Relaxed structures from a DFT study of the bcc Mo(110) / bcc W(110) junction

They can include metastable forms and reference structures, such as a clean host or a free molecule. Learned potentials proposed many of the starting structures, and made any amorphous part.

The stack (Mo20W20), relaxed in r2SCAN under constraints:
40
Lattice="5.4731 0 0 -1.8244 5.1601 0 0 0 34" pbc="T T F"
Mo 0.912 1.29 6.5
Mo 3.649 1.29 6.5
Mo 0 3.87 6.5
Mo 2.737 3.87 6.5
Mo 0 0 8.722
Mo 2.737 0 8.722
Mo -0.912 2.58 8.722
Mo 1.824 2.58 8.722
Mo 0.912 1.29 10.949
Mo 3.648 1.29 10.949
Mo 0 3.87 10.949
Mo 2.736 3.87 10.949
Mo 0 0 13.176
Mo 2.737 0 13.176
Mo -0.912 2.58 13.176
Mo 1.824 2.58 13.176
Mo 0.912 1.29 15.405
Mo 3.649 1.29 15.405
Mo 0 3.87 15.405
Mo 2.737 3.87 15.405
W -0.911 2.579 17.637
W 1.826 2.579 17.637
W -1.823 5.159 17.637
W 0.913 5.159 17.637
W 0.914 1.289 19.883
W 3.651 1.289 19.883
W 0.002 3.869 19.883
W 2.739 3.869 19.883
W -0.909 2.578 22.127
W 1.828 2.578 22.127
W -1.821 5.158 22.127
W 0.916 5.158 22.127
W 0.917 1.287 24.375
W 3.654 1.287 24.375
W 0.005 3.868 24.375
W 2.742 3.868 24.375
W -0.907 2.577 26.621
W 1.829 2.577 26.621
W -1.819 5.158 26.621
W 0.917 5.158 26.621

One of the parted halves (Mo20), relaxed in r2SCAN with the first 8 atoms held:
20
Lattice="5.4731 0 0 -1.8244 5.1601 0 0 0 34" pbc="T T F"
Mo 0.912 1.29 6.5
Mo 3.649 1.29 6.5
Mo 0 3.87 6.5
Mo 2.737 3.87 6.5
Mo 0 0 8.722
Mo 2.737 0 8.722
Mo -0.912 2.58 8.722
Mo 1.824 2.58 8.722
Mo 0.912 1.29 10.946
Mo 3.648 1.289 10.946
Mo -0.001 3.87 10.945
Mo 2.737 3.87 10.946
Mo 2.736 0 13.183
Mo -0.912 2.58 13.183
Mo 1.824 2.58 13.183
Mo -1.825 5.159 13.184
Mo 0.912 1.289 15.293
Mo 3.648 1.29 15.294
Mo 0 3.869 15.294
Mo 2.736 3.869 15.293

One of the parted halves (W20), relaxed in r2SCAN with the first 8 atoms held:
20
Lattice="5.4731 0 0 -1.8244 5.1601 0 0 0 34" pbc="T T F"
W 0.917 1.287 24.375
W 3.654 1.287 24.375
W 0.005 3.868 24.375
W 2.742 3.868 24.375
W -0.907 2.577 26.621
W 1.829 2.577 26.621
W -1.819 5.158 26.621
W 0.917 5.158 26.621
W 0.006 0.001 17.704
W 2.743 0.001 17.704
W -0.906 2.581 17.704
W 1.83 2.581 17.704
W 0.918 1.29 19.876
W 3.655 1.29 19.876
W 0.006 3.87 19.876
W 2.743 3.87 19.876
W -0.907 2.579 22.126
W 1.83 2.579 22.126
W -1.819 5.159 22.126
W 0.918 5.159 22.126
